Relaxed structures from a DFT study of interstitial H in amorphous In-Ga-Zn oxide (In:Ga:Zn = 3:1:1)

They can include metastable forms and reference structures, such as a clean host or a free molecule. Learned potentials proposed many of the starting structures, and made any amorphous part.

A periodic cell (Ga14HIn42O98Zn14, charge +1), relaxed in r2SCAN:
169
Lattice="12.9117 0 0 0 12.9117 0 0 0 12.9117" pbc="T T T"
O 10.679 3.105 0.186
O 12.222 5.809 0.322
O 10.098 7.966 0.282
O 2.144 8.242 0.466
In 12.152 1.714 0.581
O 10.93 12.763 0.689
O 9.039 5.632 0.831
O 4.9 8.819 0.821
O 8.028 12.443 0.78
In 6.088 11.265 0.857
Zn 8.572 9.058 1.025
In 3.712 6.91 1.104
O 0.859 0.525 1.204
O 3.833 11.457 1.173
O 12.069 9.561 1.279
In 7.036 1.467 1.421
In 0.958 5.188 1.435
In 3.929 0.733 1.459
Ga 7.18 6.05 1.519
In 12.793 11.578 1.463
In 9.166 3.646 1.554
O 3.049 2.748 1.708
In 10.937 6.569 1.687
O 5.348 5.87 1.93
Zn 0.869 8.611 1.869
O 5.771 0.083 2.272
O 7.459 7.737 2.407
O 9.311 10.233 2.388
In 9.555 12.456 2.364
O 8.967 1.702 2.514
O 5.895 2.939 2.514
O 0.151 6.957 2.648
O 10.643 4.641 2.813
O 2.774 5.806 2.773
O 1.126 10.396 2.847
In 4.168 4.147 2.886
O 7.863 4.786 2.856
In 5.573 8.694 2.857
O 6.457 10.55 2.94
Zn 3.009 11.052 2.949
O 12.244 1.786 3.131
In 1.534 2 3.103
Zn 11.019 9.69 3.067
O 11.435 11.735 3.183
O 2.894 0.184 3.259
O 0.767 4.097 3.264
O 3.614 9.181 3.313
H 9.957 4.943 3.438
O 10.138 7.377 3.421
Zn 8.124 10.312 3.94
Ga 6.73 3.835 3.963
Zn 6.266 12.322 3.981
In 11.862 3.606 4.222
In 1.317 6.068 4.305
In 8.262 7.341 4.343
O 8.321 12.262 4.294
Zn 9.171 2.066 4.402
O 3.198 2.801 4.467
In 12.192 0.102 4.609
O 11.825 9.022 4.697
O 5.212 4.583 4.77
O 7.317 2.355 4.915
Ga 11.285 7.307 4.891
In 0.755 9.91 4.882
O 5.686 8.181 4.989
O 1.126 0.966 5.127
O 12.184 5.743 5.088
In 3.355 0.78 5.284
O 9.975 3.639 5.298
O 7.58 5.721 5.367
O 1.721 7.897 5.38
In 3.695 8.764 5.354
O 5.078 12.568 5.408
O 10.464 0.956 5.454
O 8.217 9.147 5.466
O 2.603 10.621 5.541
Zn 5.727 6.309 5.728
O 12.759 11.497 5.958
O 12.443 3.066 6.236
In 3.547 4.007 6.218
O 9.979 7.233 6.222
O 1.669 5.079 6.266
In 9.192 12.448 6.25
O 3.951 6.218 6.589
Ga 0.847 1.926 6.686
Ga 7.028 2.146 6.686
In 9.063 5.087 6.657
Zn 6.59 9.071 6.84
O 10.088 10.761 6.882
Zn 10.558 2.466 6.992
In 12.625 5.057 7.045
Ga 9.59 8.938 6.956
O 2.634 2.113 7.07
O 7.581 0.373 7.245
O 5.333 1.755 7.269
In 2.169 7.076 7.415
Ga 2.537 10.645 7.404
In 5.453 12.455 7.46
O 8.013 3.39 7.562
O 6.095 7.246 7.611
O 3.4 8.978 7.557
O 3.288 12.297 7.671
O 10.829 4.397 7.843
In 12.003 10.879 7.788
O 0.141 6.913 7.856
O 5.859 10.487 7.936
O 4.566 4.178 8.097
O 8.254 9.081 8.221
O 10.062 1.066 8.286
O 0.326 1.222 8.321
Ga 4.814 6.012 8.402
O 1.023 10.211 8.353
O 11.015 8.976 8.542
O 8.736 5.783 8.624
In 2.283 0.78 8.867
Ga 5.035 2.601 8.905
O 3.313 6.807 9.249
In 7.414 7.374 9.22
In 8.085 0.715 9.345
Zn 7.418 4.266 9.274
Zn 4.061 8.692 9.449
Ga 10.142 4.761 9.526
O 5.954 12.79 9.576
In 12.191 7.46 9.657
O 11.939 11.733 9.678
In 11.62 0.973 9.764
O 6.132 5.679 9.781
O 3.747 1.811 9.91
O 6.687 2.482 9.858
In 9.572 9.792 9.888
In 6.382 10.742 10.037
O 8.367 11.563 10.191
O 5.866 8.722 10.326
O 11.172 3.272 10.397
O 0.698 6.029 10.526
In 0.833 10.588 10.46
O 2.208 12.357 10.482
O 10.893 6.079 10.607
O 8.682 8.064 10.694
O 8.79 4.361 10.842
O 2.621 9.227 10.758
O 9.467 1.092 10.978
In 4.431 0.189 11.143
O 12.562 8.876 11.151
In 2.301 7.056 11.317
O 12.769 1.002 11.531
Ga 9.539 2.836 11.644
In 12.407 4.61 11.567
Zn 5.41 5.545 11.588
O 4.998 11.136 11.704
Zn 6.254 2.673 11.808
O 10.265 10.4 11.783
O 4.737 3.819 11.9
In 9.09 6.454 11.86
O 4.354 7.114 11.918
Ga 1.381 0.128 12.142
In 9.413 12.223 12.133
Ga 5.988 8.306 12.226
O 2.937 1.108 12.461
Ga 11.371 9.161 12.535
In 2.846 3.298 12.559
O 6.928 6.653 12.565
O 1.138 11.181 12.568
O 5.6 1.033 12.718
In 3.19 10.024 12.686
O 7.198 9.703 12.774
O 7.944 2.768 12.873
O 0.693 3.39 12.9
O 2.489 5.435 12.904

A periodic cell (Ga14HIn42O98Zn14, charge +1), relaxed in HSE06:
169
Lattice="12.9117 0 0 0 12.9117 0 0 0 12.9117" pbc="T T T"
O 2.474 5.442 0.008
O 10.652 3.064 0.199
O 12.185 5.752 0.346
O 10.111 7.963 0.289
In 12.153 1.714 0.488
O 2.156 8.251 0.471
O 10.928 12.761 0.665
O 9.031 5.631 0.843
O 4.891 8.787 0.838
O 8.037 12.441 0.768
In 6.092 11.271 0.853
Zn 8.574 9.047 1.042
In 3.71 6.898 1.1
O 0.823 0.555 1.187
O 3.839 11.461 1.152
O 12.074 9.597 1.256
In 3.944 0.752 1.449
In 7.04 1.46 1.405
In 0.947 5.196 1.431
Ga 7.158 6.035 1.531
In 12.789 11.607 1.453
In 9.161 3.64 1.556
O 3.035 2.754 1.706
In 10.92 6.55 1.692
O 5.324 5.811 1.884
Zn 0.861 8.627 1.856
O 5.776 0.076 2.248
In 9.559 12.464 2.343
O 7.422 7.714 2.44
O 9.319 10.238 2.391
O 8.956 1.693 2.515
O 5.852 2.886 2.515
O 0.154 6.958 2.624
O 10.626 4.62 2.826
O 7.83 4.742 2.843
O 2.777 5.816 2.782
O 1.109 10.421 2.849
In 4.153 4.15 2.88
In 5.561 8.72 2.87
O 6.454 10.556 2.936
Zn 2.994 11.075 2.917
Zn 11.046 9.734 3.046
In 1.52 2.009 3.096
O 2.892 0.218 3.228
O 12.269 1.789 3.217
O 0.756 4.11 3.241
O 11.434 11.778 3.171
O 3.621 9.232 3.328
O 10.127 7.344 3.423
H 9.948 4.918 3.452
Ga 6.701 3.779 3.937
Zn 8.12 10.314 3.928
Zn 6.254 12.332 3.973
In 11.876 3.619 4.235
In 1.316 6.081 4.291
O 8.315 12.257 4.285
Zn 9.185 2.064 4.407
In 8.268 7.348 4.35
O 3.176 2.826 4.46
In 12.191 0.111 4.632
O 11.852 9.013 4.643
O 5.219 4.571 4.755
O 7.33 2.349 4.923
Ga 11.283 7.317 4.878
In 0.751 9.929 4.88
O 5.643 8.186 4.996
O 1.145 0.938 5.149
O 12.194 5.761 5.082
In 3.361 0.819 5.244
O 9.994 3.637 5.313
O 7.6 5.758 5.389
O 1.732 7.895 5.375
In 3.674 8.793 5.351
O 5.061 12.598 5.405
O 10.451 0.936 5.48
O 8.207 9.145 5.46
O 2.574 10.618 5.574
Zn 5.726 6.306 5.722
O 12.712 11.477 5.957
O 12.471 3.077 6.246
In 3.545 4.015 6.217
O 1.669 5.087 6.246
O 10.004 7.258 6.224
In 9.178 12.415 6.219
O 3.958 6.18 6.602
Ga 0.877 1.934 6.681
Ga 7.055 2.135 6.693
In 9.063 5.079 6.662
Zn 6.577 9.053 6.848
O 10.077 10.755 6.895
O 2.669 2.099 7.048
Zn 10.573 2.474 7.001
In 12.629 5.075 7.031
Ga 9.578 8.938 6.958
O 7.618 0.368 7.252
O 5.37 1.738 7.28
In 2.186 7.065 7.402
Ga 2.534 10.627 7.431
In 5.45 12.46 7.457
O 8.023 3.392 7.557
O 6.08 7.24 7.629
O 3.399 8.963 7.558
O 3.313 12.251 7.734
O 10.844 4.426 7.846
In 11.994 10.863 7.802
O 0.174 6.893 7.887
O 5.886 10.506 7.923
O 4.57 4.155 8.094
O 8.252 9.049 8.227
O 10.086 1.112 8.334
O 0.372 1.254 8.329
Ga 4.81 5.988 8.407
O 1.014 10.206 8.368
O 8.737 5.775 8.621
O 11.007 8.985 8.567
In 2.305 0.763 8.861
Ga 5.049 2.585 8.902
O 3.312 6.793 9.245
In 7.405 7.351 9.221
In 8.097 0.701 9.348
Zn 7.431 4.258 9.278
Ga 10.155 4.778 9.53
Zn 4.061 8.665 9.461
O 5.968 12.79 9.573
In 11.657 0.973 9.738
In 12.201 7.479 9.66
O 11.98 11.754 9.661
O 6.131 5.667 9.781
O 3.764 1.783 9.897
O 6.694 2.48 9.859
In 9.536 9.756 9.897
In 6.372 10.748 10.02
O 8.36 11.543 10.187
O 5.868 8.735 10.34
O 11.179 3.303 10.419
In 0.84 10.598 10.465
O 2.218 12.358 10.486
O 0.697 6.074 10.563
O 10.895 6.106 10.601
O 8.657 8.035 10.702
O 8.803 4.372 10.848
O 2.626 9.231 10.774
O 9.434 1.092 10.993
In 4.442 0.187 11.144
O 12.557 8.898 11.147
In 2.307 7.072 11.33
O 12.788 0.994 11.495
Ga 9.532 2.838 11.642
In 12.42 4.639 11.552
Zn 5.403 5.545 11.59
O 5.016 11.146 11.704
Zn 6.24 2.679 11.805
O 10.245 10.393 11.767
O 4.712 3.819 11.89
In 9.091 6.447 11.874
O 4.347 7.114 11.917
Ga 1.4 0.129 12.132
In 9.412 12.219 12.12
Ga 5.99 8.301 12.238
O 2.944 1.113 12.464
Ga 11.364 9.173 12.527
In 2.839 3.306 12.568
O 6.924 6.65 12.58
O 1.144 11.197 12.57
O 5.596 1.039 12.716
In 3.199 10.021 12.688
O 7.182 9.69 12.816
O 7.929 2.782 12.883
O 0.696 3.395 12.852

A periodic cell (Ga14HIn42O98Zn14, charge -1), relaxed in r2SCAN:
169
Lattice="12.9117 0 0 0 12.9117 0 0 0 12.9117" pbc="T T T"
O 7.934 2.776 0.036
O 2.392 5.307 0.025
O 12.308 5.565 0.203
O 10.214 7.851 0.241
O 10.613 2.947 0.269
O 2.115 8.237 0.38
Zn 8.773 9.296 0.604
In 12.114 1.675 0.814
H 0.489 3.148 0.821
O 9.014 5.586 0.805
O 4.851 8.784 0.801
In 6.055 11.343 0.836
O 8.015 12.45 0.814
O 10.904 12.711 0.773
In 3.638 6.863 1.04
O 0.829 0.388 1.228
O 3.817 11.474 1.159
O 12.074 9.51 1.258
In 3.889 0.756 1.525
In 7.037 1.488 1.478
In 0.92 5 1.522
Ga 7.205 6.059 1.492
In 12.74 11.51 1.514
In 10.983 6.357 1.643
In 9.241 3.666 1.713
O 3.033 2.768 1.802
O 5.345 5.849 1.781
Zn 0.857 8.535 1.824
O 5.738 0.118 2.332
O 9.303 10.188 2.267
In 9.531 12.405 2.427
O 7.357 7.671 2.494
O 8.96 1.661 2.593
O 5.946 2.973 2.559
O 10.915 4.498 2.614
O 0.163 6.865 2.57
In 4.258 4.228 2.735
O 2.798 5.844 2.757
O 1.099 10.304 2.83
O 7.853 4.859 2.912
In 5.539 8.67 2.851
O 6.438 10.522 2.854
Zn 2.944 11.039 2.877
Zn 10.941 9.536 3.014
O 2.824 0.12 3.299
O 12.375 1.743 3.258
O 10.164 7.362 3.334
O 3.605 9.235 3.303
O 11.419 11.678 3.252
In 1.656 2.054 3.412
O 0.895 4.089 3.469
Zn 8.102 10.146 3.816
Ga 6.715 3.912 4.046
Zn 6.257 12.218 3.976
In 11.825 3.663 4.221
In 1.349 6.108 4.302
In 8.301 7.125 4.28
O 8.293 12.122 4.259
Zn 9.138 2.099 4.456
In 12.179 0.102 4.668
O 5.083 4.609 4.694
O 11.774 8.96 4.675
O 3.231 2.446 4.867
Ga 11.241 7.238 4.857
In 0.671 9.898 4.866
O 7.273 2.383 4.956
O 12.202 5.737 5.09
O 5.581 8.245 5.053
O 1.732 7.971 5.344
In 3.272 0.323 5.398
O 1.129 0.854 5.387
O 9.962 3.616 5.359
O 7.47 5.625 5.421
In 3.653 8.969 5.359
O 8.191 9.025 5.38
O 10.402 0.91 5.474
O 2.484 10.788 5.501
O 5.138 12.281 5.459
Zn 5.635 6.343 5.706
O 12.667 11.438 5.973
O 12.445 3 6.236
O 1.692 5.159 6.217
O 9.917 7.16 6.178
In 9.092 12.404 6.199
In 3.486 3.936 6.341
Ga 6.96 2.117 6.712
In 9.033 5.033 6.686
O 3.957 6.171 6.669
O 10.01 10.739 6.839
Ga 0.831 1.87 6.889
Ga 9.523 8.908 6.884
Zn 6.555 9.058 6.851
Zn 10.589 2.428 7.012
In 12.675 4.996 7.03
O 7.518 0.334 7.247
O 5.265 1.699 7.303
In 2.177 7.102 7.38
Ga 2.421 10.848 7.398
O 3.257 9.124 7.506
In 5.387 12.395 7.544
O 3.223 12.488 7.517
O 7.952 3.359 7.593
O 6.108 7.255 7.642
O 2.241 2.692 7.69
O 0.133 6.914 7.774
In 11.893 10.937 7.81
O 10.854 4.384 7.854
O 4.72 4.171 8.107
O 5.737 10.396 8.072
O 8.232 9.098 8.193
O 9.983 1.082 8.32
Ga 4.848 6.019 8.43
O 0.945 10.389 8.384
O 0.142 1.148 8.465
O 10.982 8.976 8.465
O 8.739 5.759 8.642
Ga 5.06 2.571 8.928
O 3.368 6.92 9.205
In 7.448 7.396 9.24
In 8.061 0.718 9.346
Zn 7.413 4.262 9.303
Zn 4.12 8.837 9.309
Ga 10.167 4.722 9.542
In 1.836 1.734 9.597
In 12.161 7.51 9.56
O 5.944 12.761 9.619
O 6.162 5.699 9.824
O 11.606 11.642 9.759
In 11.468 0.971 9.879
O 6.72 2.454 9.888
In 9.658 9.868 9.892
O 3.863 1.942 10.114
In 6.411 10.726 10.144
O 8.385 11.568 10.226
O 5.871 8.699 10.346
O 11.159 3.263 10.434
O 0.735 6.252 10.43
O 10.957 6.071 10.542
In 0.844 10.703 10.453
O 2.093 12.621 10.489
O 8.784 8.089 10.67
O 2.655 9.318 10.686
O 8.8 4.371 10.872
O 9.422 1.108 11.017
O 1.403 3.288 10.975
O 12.481 8.998 11.032
In 4.325 0.16 11.137
In 2.362 7.149 11.21
In 12.673 4.591 11.325
O 12.647 0.951 11.657
Ga 9.513 2.854 11.736
Zn 5.522 5.523 11.651
O 4.913 11.12 11.685
Zn 6.287 2.565 11.836
In 9.158 6.432 11.831
O 4.337 7.034 11.911
O 10.064 10.293 12.012
O 4.919 3.836 12.175
Ga 5.955 8.302 12.23
In 9.424 12.264 12.179
Ga 1.318 0.137 12.256
In 2.948 3.299 12.403
O 6.979 6.721 12.545
Ga 11.42 9.112 12.504
O 1.149 11.138 12.539
O 2.909 1.116 12.562
O 5.605 0.914 12.731
O 7.126 9.775 12.681
In 3.179 10.031 12.666

A periodic cell (Ga14HIn42O98Zn14, charge -1), relaxed in HSE06:
169
Lattice="12.9117 0 0 0 12.9117 0 0 0 12.9117" pbc="T T T"
O 7.929 2.778 0.023
O 2.384 5.274 0.106
O 12.269 5.515 0.22
O 10.235 7.847 0.232
O 10.59 2.908 0.278
O 2.125 8.251 0.373
Zn 8.796 9.302 0.587
O 10.911 12.697 0.746
In 12.123 1.671 0.767
H 0.478 3.132 0.834
O 9.005 5.591 0.833
O 4.845 8.754 0.81
In 6.057 11.331 0.835
O 8.035 12.434 0.787
In 3.621 6.854 1.032
O 0.815 0.393 1.227
O 12.082 9.539 1.23
O 3.823 11.478 1.153
In 7.05 1.462 1.431
In 3.92 0.781 1.548
In 0.885 5 1.534
Ga 7.172 6.015 1.514
In 12.748 11.524 1.508
In 9.245 3.652 1.707
O 5.309 5.773 1.707
In 10.964 6.346 1.655
O 3.006 2.765 1.83
Zn 0.854 8.545 1.81
O 5.764 0.085 2.292
O 9.312 10.192 2.26
In 9.542 12.413 2.398
O 5.827 2.854 2.515
O 8.95 1.646 2.582
O 10.895 4.492 2.632
O 0.154 6.866 2.55
O 7.288 7.601 2.551
In 4.216 4.245 2.721
O 2.819 5.894 2.803
O 1.088 10.317 2.832
O 7.78 4.723 2.862
In 5.524 8.683 2.857
O 6.436 10.513 2.854
Zn 2.936 11.059 2.868
Zn 10.968 9.573 2.984
O 11.423 11.717 3.238
O 2.842 0.145 3.308
O 12.403 1.75 3.313
O 10.136 7.349 3.339
O 3.61 9.263 3.31
In 1.651 2.062 3.43
O 0.891 4.109 3.466
Zn 8.105 10.169 3.799
Ga 6.642 3.758 3.954
Zn 6.256 12.229 3.965
In 11.831 3.67 4.227
O 8.306 12.126 4.241
In 1.339 6.122 4.296
In 8.296 7.201 4.321
Zn 9.153 2.089 4.452
O 11.8 8.958 4.615
In 12.182 0.104 4.69
O 5.108 4.57 4.655
Ga 11.231 7.259 4.841
O 7.276 2.328 4.938
O 3.193 2.451 4.904
In 0.666 9.912 4.865
O 12.196 5.762 5.083
O 5.554 8.238 5.061
O 1.726 7.973 5.345
In 3.634 8.967 5.344
In 3.273 0.335 5.409
O 1.127 0.832 5.433
O 9.971 3.606 5.365
O 7.51 5.711 5.439
O 8.182 9.078 5.395
O 10.401 0.894 5.491
O 2.468 10.777 5.502
O 5.145 12.318 5.455
Zn 5.64 6.31 5.681
O 12.614 11.411 5.975
O 12.459 3.031 6.243
O 1.676 5.181 6.214
O 9.945 7.22 6.187
In 9.093 12.378 6.168
In 3.465 3.944 6.355
Ga 6.977 2.096 6.702
In 9.02 5.022 6.676
O 3.963 6.125 6.657
Ga 0.844 1.902 6.897
Ga 9.512 8.928 6.896
Zn 6.525 9.039 6.857
O 9.998 10.751 6.899
Zn 10.6 2.439 7.019
In 12.658 5.031 7.017
O 7.558 0.324 7.246
O 5.295 1.678 7.303
In 2.19 7.094 7.359
Ga 2.43 10.837 7.392
O 3.264 9.114 7.486
In 5.397 12.394 7.538
O 3.246 12.466 7.499
O 7.941 3.364 7.561
O 2.257 2.712 7.697
O 6.069 7.259 7.669
O 0.164 6.905 7.824
In 11.898 10.937 7.846
O 10.853 4.415 7.851
O 4.729 4.15 8.099
O 5.744 10.404 8.071
O 8.228 9.054 8.21
O 10.004 1.128 8.364
Ga 4.837 5.994 8.428
O 0.96 10.397 8.385
O 0.164 1.23 8.49
O 10.979 9.005 8.53
O 8.729 5.745 8.632
Ga 5.081 2.555 8.919
O 3.361 6.917 9.182
In 7.42 7.356 9.241
In 8.085 0.706 9.341
Zn 7.423 4.251 9.294
Zn 4.135 8.826 9.29
Ga 10.179 4.747 9.544
In 1.858 1.772 9.609
In 12.182 7.529 9.586
O 5.961 12.758 9.609
O 6.15 5.678 9.822
O 11.745 11.72 9.764
In 11.503 1.001 9.884
O 6.744 2.442 9.87
In 9.564 9.787 9.898
O 3.883 1.913 10.088
In 6.389 10.736 10.136
O 8.383 11.539 10.218
O 5.87 8.712 10.365
In 0.842 10.762 10.444
O 11.176 3.296 10.452
O 10.953 6.103 10.536
O 0.738 6.287 10.497
O 2.115 12.658 10.501
O 8.722 8.036 10.693
O 2.677 9.346 10.683
O 8.817 4.378 10.874
O 9.43 1.096 11.021
O 1.423 3.311 10.991
O 12.521 9.017 11.039
In 4.335 0.169 11.147
In 2.369 7.22 11.186
In 12.69 4.605 11.332
O 12.678 0.981 11.661
Ga 9.513 2.849 11.729
Zn 5.505 5.525 11.659
O 4.929 11.138 11.693
Zn 6.279 2.571 11.818
In 9.154 6.41 11.855
O 4.309 7.028 11.906
O 10.063 10.274 11.972
O 4.889 3.822 12.114
Ga 5.961 8.291 12.244
In 9.439 12.248 12.158
Ga 1.344 0.154 12.266
In 2.94 3.304 12.438
Ga 11.433 9.114 12.485
O 1.173 11.159 12.529
O 2.932 1.129 12.59
O 6.964 6.703 12.568
O 5.618 0.921 12.716
O 7.119 9.757 12.718
In 3.182 10.046 12.663

A periodic cell (Ga14In42O98Zn14), relaxed in r2SCAN:
168
Lattice="12.9117 0 0 0 12.9117 0 0 0 12.9117" pbc="T T T"
O 7.976 2.76 0.035
O 2.463 5.312 0.004
O 10.282 7.802 0.22
O 10.653 2.948 0.281
O 12.354 5.289 0.288
O 2.136 8.248 0.374
Zn 8.798 9.249 0.6
O 10.845 12.578 0.742
In 11.911 1.496 0.85
O 9.021 5.577 0.805
O 4.885 8.819 0.79
O 7.991 12.423 0.799
In 6.051 11.296 0.851
In 3.693 6.913 1.019
O 0.77 0.478 1.228
O 12.088 9.515 1.245
O 3.822 11.489 1.151
In 3.92 0.793 1.521
In 7.042 1.463 1.458
In 1.065 5.172 1.54
Ga 7.202 6.051 1.487
In 12.777 11.502 1.507
In 11.007 6.315 1.636
O 2.957 2.82 1.747
In 9.218 3.653 1.706
O 5.338 5.857 1.788
Zn 0.887 8.579 1.822
O 5.747 0.094 2.319
O 9.298 10.148 2.269
In 9.496 12.345 2.424
O 5.875 2.919 2.532
O 0.164 6.907 2.545
O 7.368 7.658 2.489
O 8.974 1.626 2.569
In 4.23 4.235 2.712
O 10.822 4.519 2.668
O 2.807 5.904 2.767
O 1.117 10.329 2.829
O 7.801 4.808 2.876
In 5.55 8.655 2.859
O 6.442 10.509 2.869
Zn 2.972 11.048 2.871
Zn 10.952 9.506 2.986
O 12.32 1.757 3.204
O 11.429 11.686 3.224
O 2.819 0.144 3.263
O 10.177 7.364 3.317
O 3.608 9.229 3.281
In 1.627 2.048 3.376
O 0.868 4.095 3.366
Zn 8.101 10.124 3.829
Ga 6.673 3.861 4.008
Zn 6.263 12.215 3.977
In 11.815 3.67 4.202
In 1.344 6.127 4.317
In 8.318 7.121 4.274
O 8.295 12.099 4.267
Zn 9.139 2.088 4.436
In 12.158 0.102 4.653
O 5.072 4.6 4.672
O 11.783 8.967 4.66
O 3.207 2.463 4.827
Ga 11.244 7.247 4.846
O 7.265 2.357 4.926
In 0.666 9.921 4.866
O 5.578 8.245 5.046
O 12.213 5.744 5.068
O 1.107 0.871 5.343
O 1.725 7.988 5.342
In 3.652 8.98 5.341
In 3.261 0.34 5.371
O 9.956 3.599 5.358
O 7.476 5.631 5.405
O 8.19 9.011 5.392
O 5.124 12.303 5.443
O 10.396 0.906 5.468
O 2.487 10.805 5.479
Zn 5.642 6.338 5.69
O 12.66 11.454 5.976
O 12.449 3.011 6.198
O 1.691 5.154 6.193
O 9.934 7.157 6.175
In 9.098 12.396 6.209
In 3.492 3.938 6.318
O 3.954 6.172 6.649
Ga 6.957 2.111 6.689
In 9.03 5.021 6.669
Zn 6.552 9.057 6.835
Ga 0.826 1.879 6.861
Ga 9.528 8.9 6.88
O 10.016 10.729 6.852
Zn 10.588 2.422 7
In 12.673 4.997 7.015
O 7.512 0.331 7.236
O 5.261 1.709 7.292
In 2.185 7.118 7.367
Ga 2.419 10.861 7.381
O 3.263 9.137 7.484
In 5.375 12.408 7.527
O 3.207 12.51 7.5
O 7.947 3.352 7.573
O 6.104 7.256 7.625
O 2.249 2.688 7.658
O 10.863 4.37 7.848
O 0.152 6.894 7.794
In 11.899 10.932 7.819
O 5.737 10.406 8.049
O 4.708 4.175 8.097
O 8.239 9.085 8.195
O 9.987 1.069 8.311
Ga 4.845 6.022 8.41
O 0.956 10.385 8.375
O 0.137 1.193 8.454
O 10.992 8.97 8.483
O 8.749 5.747 8.632
Ga 5.069 2.582 8.919
O 3.375 6.941 9.191
In 7.442 7.379 9.221
In 8.067 0.73 9.329
Zn 7.422 4.259 9.285
Zn 4.136 8.86 9.279
Ga 10.172 4.72 9.531
In 1.858 1.739 9.559
In 12.182 7.513 9.573
O 5.933 12.778 9.607
O 6.164 5.694 9.801
O 11.684 11.669 9.767
In 11.473 0.968 9.875
O 6.731 2.459 9.876
In 9.615 9.813 9.877
O 3.87 1.984 10.132
In 6.398 10.742 10.116
O 8.384 11.556 10.198
O 5.884 8.713 10.327
O 11.154 3.247 10.43
In 0.835 10.746 10.445
O 0.749 6.266 10.477
O 2.076 12.661 10.486
O 10.988 6.046 10.553
O 8.771 8.041 10.666
O 2.67 9.358 10.677
O 8.811 4.361 10.871
O 9.427 1.089 11.021
O 1.395 3.241 11.02
O 12.532 9.001 11.039
In 4.339 0.182 11.145
In 2.389 7.197 11.186
In 12.684 4.575 11.287
Zn 5.541 5.553 11.63
O 12.595 0.967 11.701
Ga 9.55 2.842 11.723
O 4.936 11.142 11.688
Zn 6.334 2.59 11.823
In 9.158 6.402 11.828
O 4.361 7.068 11.891
O 10.054 10.242 11.977
In 9.358 12.202 12.137
O 4.979 3.866 12.179
Ga 5.985 8.319 12.211
Ga 1.302 0.195 12.251
In 3.025 3.303 12.34
O 6.985 6.723 12.55
Ga 11.443 9.112 12.488
O 2.915 1.119 12.57
O 1.153 11.193 12.555
O 5.598 0.975 12.729
O 7.163 9.769 12.671
In 3.186 10.064 12.65
